Relaxed structures from a DFT study of CH adsorbed on Co/Si-terminated CoSi(100) precovered with 16.2 Si per nm²

They can include metastable forms and reference structures, such as a clean host or a free molecule. Learned potentials proposed many of the starting structures, and made any amorphous part.

A slab (CCo48HSi67), relaxed in rev-vdW-DF2 with the first 48 atoms held:
117
Lattice="12.4992 0 0 -3.1248 9.3744 0 0 0 25" pbc="T T F"
Co 0 2.219 6
Co 6.25 2.219 6
Co 3.125 5.344 6
Co 9.374 5.344 6
Co 0 8.469 6
Co 6.25 8.469 6
Si 0.983 0 6.055
Si 7.232 0 6.055
Si 4.107 3.125 6.055
Si 10.357 3.125 6.055
Si 0.983 6.25 6.055
Si 7.232 6.25 6.055
Si 4.687 0.58 6.874
Si 10.937 0.58 6.874
Co 2.468 1.562 6.929
Co 8.718 1.562 6.929
Si 1.562 3.704 6.874
Si 7.812 3.704 6.874
Co -0.657 4.687 6.929
Co 5.593 4.687 6.929
Si -1.562 6.829 6.874
Si 4.687 6.829 6.874
Co 2.468 7.812 6.929
Co 8.718 7.812 6.929
Co 4.687 2.468 8.21
Co 10.937 2.468 8.21
Co 1.562 5.593 8.21
Co 7.812 5.593 8.21
Co -1.562 8.718 8.21
Co 4.687 8.718 8.21
Si 0.58 1.562 8.264
Si 6.829 1.562 8.264
Si 3.704 4.687 8.264
Si 9.954 4.687 8.264
Si 0.58 7.812 8.264
Si 6.829 7.812 8.264
Co 5.344 0 9.139
Co 11.594 0 9.139
Si 3.125 0.983 9.084
Si 9.374 0.983 9.084
Co 2.219 3.125 9.139
Co 8.469 3.125 9.139
Si 0 4.107 9.084
Si 6.25 4.107 9.084
Co -0.906 6.25 9.139
Co 5.344 6.25 9.139
Si 3.125 7.232 9.084
Si 9.374 7.232 9.084
Co 0.008 2.228 10.439
Co 6.24 2.202 10.417
Co 3.129 5.34 10.432
Co 9.383 5.335 10.426
Co -0.009 8.464 10.436
Co 6.258 8.458 10.424
Si 0.977 0.012 10.487
Si 4.107 3.128 10.471
Si 10.367 3.123 10.501
Si 0.981 6.245 10.496
Si 7.24 6.253 10.475
Si 4.11 9.366 10.478
Si 4.684 0.571 11.297
Si 10.955 0.578 11.297
Co 8.73 1.545 11.321
Co 2.467 1.582 11.335
Si 1.579 3.719 11.319
Si 7.817 3.697 11.263
Co -0.631 4.688 11.349
Co 5.613 4.68 11.322
Si -1.578 6.843 11.28
Si 4.716 6.821 11.293
Co 8.711 7.818 11.341
Co 2.46 7.806 11.353
Co 4.693 2.449 12.645
Co 7.83 5.572 12.622
Si 6.819 1.542 12.714
Co 10.979 2.42 12.688
Si 3.769 4.683 12.702
Co 1.606 5.574 12.736
Co -1.585 8.747 12.669
Co 4.709 8.692 12.658
Si 0.61 1.589 12.767
Si 9.963 4.623 12.761
Si 0.558 7.798 12.77
Si 6.846 7.818 12.754
Si 9.389 0.886 13.439
Si 3.148 7.165 13.429
Si 3.117 0.937 13.453
Co 8.424 3.05 13.477
Si 6.283 3.975 13.464
Si 0.002 4.076 13.509
Co -0.984 6.211 13.453
Si 9.408 7.11 13.482
Co 5.428 6.162 13.579
Co 2.174 9.346 13.596
Co 8.486 9.276 13.621
Co 2.279 3.147 13.665
Si 4.627 2.752 14.975
Si 7.431 6.068 14.96
Si 4.016 9.131 14.982
Si -1.853 9.269 15.043
Si 2.296 5.334 15.082
Si 0.421 6.613 15.26
Si -1.01 3.028 15.367
Si 8.698 4.086 15.427
Si 0.639 8.937 15.419
Si 8.342 1.723 15.534
Si 1.22 2.208 15.513
Si 4.23 6.79 15.539
Si 10.559 0.867 15.55
Si -1.755 6.105 15.688
Si 8.309 8.107 15.791
Si 5.559 4.877 15.873
Si 5.425 0.903 16.249
C 10.403 4.325 16.231
Si 2.892 3.509 16.441
Si -2.204 7.98 17.064
H 10.344 4.22 17.328

A slab (CCo48HSi67), relaxed in rev-vdW-DF2 with the first 48 atoms held:
117
Lattice="12.4992 0 0 -3.1248 9.3744 0 0 0 25" pbc="T T F"
Co 0 2.219 6
Co 6.25 2.219 6
Co 3.125 5.344 6
Co 9.374 5.344 6
Co 0 8.469 6
Co 6.25 8.469 6
Si 0.983 0 6.055
Si 7.232 0 6.055
Si 4.107 3.125 6.055
Si 10.357 3.125 6.055
Si 0.983 6.25 6.055
Si 7.232 6.25 6.055
Si 4.687 0.58 6.874
Si 10.937 0.58 6.874
Co 2.468 1.562 6.929
Co 8.718 1.562 6.929
Si 1.562 3.704 6.874
Si 7.812 3.704 6.874
Co -0.657 4.687 6.929
Co 5.593 4.687 6.929
Si -1.562 6.829 6.874
Si 4.687 6.829 6.874
Co 2.468 7.812 6.929
Co 8.718 7.812 6.929
Co 4.687 2.468 8.21
Co 10.937 2.468 8.21
Co 1.562 5.593 8.21
Co 7.812 5.593 8.21
Co -1.562 8.718 8.21
Co 4.687 8.718 8.21
Si 0.58 1.562 8.264
Si 6.829 1.562 8.264
Si 3.704 4.687 8.264
Si 9.954 4.687 8.264
Si 0.58 7.812 8.264
Si 6.829 7.812 8.264
Co 5.344 0 9.139
Co 11.594 0 9.139
Si 3.125 0.983 9.084
Si 9.374 0.983 9.084
Co 2.219 3.125 9.139
Co 8.469 3.125 9.139
Si 0 4.107 9.084
Si 6.25 4.107 9.084
Co -0.906 6.25 9.139
Co 5.344 6.25 9.139
Si 3.125 7.232 9.084
Si 9.374 7.232 9.084
Co 0.008 2.224 10.45
Co 6.237 2.209 10.429
Co 3.123 5.323 10.433
Co 9.381 5.337 10.436
Co 0.005 8.457 10.426
Co 6.257 8.468 10.423
Si 0.995 0.011 10.478
Si 4.108 3.125 10.48
Si 10.36 3.142 10.481
Si 0.985 6.233 10.489
Si 7.249 6.258 10.476
Si 4.105 9.37 10.47
Si 4.696 0.566 11.281
Si 10.951 0.596 11.282
Co 2.477 1.578 11.35
Co 8.704 1.565 11.334
Si 1.572 3.7 11.328
Si 7.814 3.716 11.28
Co 5.608 4.699 11.341
Si -1.552 6.832 11.281
Si 4.691 6.812 11.273
Co 2.474 7.783 11.347
Co 8.752 7.838 11.348
Co -0.633 4.682 11.364
Si 6.866 7.851 12.649
Co 4.712 8.621 12.635
Si 6.806 1.497 12.733
Co 10.943 2.446 12.654
Co 4.682 2.451 12.68
Si 3.747 4.683 12.708
Co 1.598 5.54 12.72
Co 7.832 5.623 12.668
Co -1.534 8.721 12.668
Si 0.614 1.557 12.763
Si 9.937 4.643 12.792
Si 0.588 7.734 12.758
Si 3.182 0.88 13.43
Si 9.357 0.922 13.426
Si 6.289 3.989 13.423
Co 8.375 3.07 13.532
Co -0.943 6.166 13.5
Si 3.131 7.152 13.51
Si 9.45 7.159 13.47
Co 2.197 9.259 13.51
Si -0.046 4.049 13.575
Co 11.511 0.039 13.653
Co 2.261 3.13 13.713
Co 5.386 6.223 13.68
Si 7.428 6.446 14.873
Si 5.32 8.302 14.916
Si 11.378 2.202 14.964
Si -1.42 9.116 15.037
Si 4.54 2.752 15.07
Si 2.148 5.119 15.076
Si 8.196 1.631 15.434
Si 1.159 1.96 15.431
Si 8.823 4.033 15.55
Si 0.276 6.405 15.482
Si 1.006 8.681 15.464
Si 5.872 0.883 15.555
Si 10.544 5.784 15.589
Si 5.595 4.793 15.684
Si 4.029 6.511 15.829
Si 7.341 9.252 15.833
Si 9.229 7.827 15.871
C 7.384 5.077 16.225
Si 2.705 3.309 16.496
Si 9.987 2.068 16.982
H 7.535 5.481 17.238

A slab (Co48Si67), relaxed in rev-vdW-DF2 with the first 48 atoms held:
115
Lattice="12.4992 0 0 -3.1248 9.3744 0 0 0 25" pbc="T T F"
Co 0 2.219 6
Co 6.25 2.219 6
Co 3.125 5.344 6
Co 9.374 5.344 6
Co 0 8.469 6
Co 6.25 8.469 6
Si 0.983 0 6.055
Si 7.232 0 6.055
Si 4.107 3.125 6.055
Si 10.357 3.125 6.055
Si 0.983 6.25 6.055
Si 7.232 6.25 6.055
Si 4.687 0.58 6.874
Si 10.937 0.58 6.874
Co 2.468 1.562 6.929
Co 8.718 1.562 6.929
Si 1.562 3.704 6.874
Si 7.812 3.704 6.874
Co -0.657 4.687 6.929
Co 5.593 4.687 6.929
Si -1.562 6.829 6.874
Si 4.687 6.829 6.874
Co 2.468 7.812 6.929
Co 8.718 7.812 6.929
Co 4.687 2.468 8.21
Co 10.937 2.468 8.21
Co 1.562 5.593 8.21
Co 7.812 5.593 8.21
Co -1.562 8.718 8.21
Co 4.687 8.718 8.21
Si 0.58 1.562 8.264
Si 6.829 1.562 8.264
Si 3.704 4.687 8.264
Si 9.954 4.687 8.264
Si 0.58 7.812 8.264
Si 6.829 7.812 8.264
Co 5.344 0 9.139
Co 11.594 0 9.139
Si 3.125 0.983 9.084
Si 9.374 0.983 9.084
Co 2.219 3.125 9.139
Co 8.469 3.125 9.139
Si 0 4.107 9.084
Si 6.25 4.107 9.084
Co -0.906 6.25 9.139
Co 5.344 6.25 9.139
Si 3.125 7.232 9.084
Si 9.374 7.232 9.084
Co 0.01 2.223 10.447
Co 6.23 2.209 10.423
Co 3.126 5.332 10.434
Co 9.382 5.337 10.43
Co 0.002 8.458 10.425
Co 6.266 8.46 10.431
Si 0.992 0.01 10.481
Si 4.104 3.133 10.485
Si 10.362 3.132 10.479
Si 0.985 6.236 10.489
Si 7.248 6.257 10.481
Si 4.109 9.37 10.462
Si 4.683 0.579 11.279
Si 10.951 0.58 11.286
Co 8.714 1.559 11.316
Si 1.571 3.7 11.332
Si 7.803 3.712 11.268
Co 5.608 4.703 11.343
Si -1.557 6.838 11.278
Si 4.703 6.817 11.28
Co 2.474 7.795 11.344
Co 2.473 1.577 11.353
Co -0.642 4.677 11.366
Co 8.74 7.835 11.365
Co 4.718 8.645 12.619
Si 6.801 1.513 12.7
Co 10.962 2.411 12.653
Co 4.677 2.477 12.676
Si 3.757 4.709 12.722
Co 1.612 5.552 12.705
Co 7.83 5.586 12.664
Si 6.879 7.812 12.722
Co -1.544 8.732 12.673
Si 0.619 1.555 12.773
Si 9.949 4.636 12.768
Si 0.587 7.756 12.754
Si 9.35 0.921 13.418
Si 3.178 0.896 13.464
Co 8.381 3.054 13.492
Si 6.263 4.018 13.469
Co -0.935 6.184 13.481
Si 9.441 7.147 13.475
Si 3.121 7.187 13.498
Co 2.2 9.3 13.484
Si -0.031 4.064 13.566
Co 11.504 0.01 13.709
Co 2.25 3.143 13.72
Co 5.387 6.268 13.68
Si 5.273 8.376 14.899
Si 11.397 2.251 14.969
Si 7.489 6.024 15.003
Si -1.49 9.11 15.034
Si 4.515 2.89 15.057
Si 2.115 5.145 15.077
Si 8.159 1.728 15.426
Si 9.053 4.099 15.368
Si 0.311 6.517 15.428
Si 5.838 1 15.489
Si 1.171 1.971 15.456
Si 1.002 8.786 15.457
Si -1.899 5.93 15.63
Si 5.562 4.923 15.831
Si 3.953 6.601 15.752
Si 9.055 7.788 15.822
Si 7.265 9.354 15.857
Si 2.686 3.363 16.515
Si 9.96 2.158 16.996
